Relaxed structures: Pnma GeS(100) on R-3m Sb2Te3(0001)

2 cells of GeS(100) on 2 of Sb2Te3(0001), with [001] along [1-210]; the film is strained by +2.9% and −2.9% in the plane and +0.2% along its normal. The learned potential PET-MAD placed the film on the substrate, for up to three pairs of terminations. DFT then relaxed up to 6 Å on each side of the interface, with the rest of the substrate held and the rest of the film rigid, and the same atoms of each slab alone.

The strained slab of Pnma GeS(100) alone (20 Ge and 20 S atoms), relaxed in r2SCAN+rVV10:
40
Lattice="4.2821 0 0 0 7.4168 0 0 0 38.4" pbc="T T F"
Ge 2.895 0.529 7.287
Ge 2.895 4.237 7.287
S 0.202 2.383 7.557
S 0.202 6.091 7.556
S 2.353 0.529 9.621
S 2.354 4.237 9.621
Ge 0.763 2.382 9.899
Ge 0.763 6.091 9.898
Ge 4.081 0.519 12.605
Ge 4.081 4.228 12.605
S 2.498 2.378 12.885
S 2.498 6.086 12.885
S 0.357 0.522 14.968
S 0.357 4.231 14.968
Ge 1.938 2.372 15.249
Ge 1.938 6.08 15.249
Ge 2.979 0.569 17.872
Ge 2.979 4.277 17.872
S 0.279 2.418 18.155
S 0.279 6.127 18.155
S 2.421 0.562 20.233
S 2.421 4.27 20.233
Ge 0.84 2.42 20.518
Ge 0.84 6.128 20.518
Ge 4.081 0.519 23.15
Ge 4.081 4.228 23.15
S 2.498 2.378 23.43
S 2.498 6.086 23.43
S 0.357 0.522 25.513
S 0.357 4.231 25.513
Ge 1.938 2.372 25.794
Ge 1.938 6.08 25.794
Ge 2.882 0.535 28.531
Ge 2.882 4.244 28.531
S 0.193 2.386 28.805
S 0.193 6.095 28.805
S 2.326 0.529 30.865
S 2.326 4.237 30.865
Ge 0.73 2.381 31.148
Ge 0.73 6.09 31.148
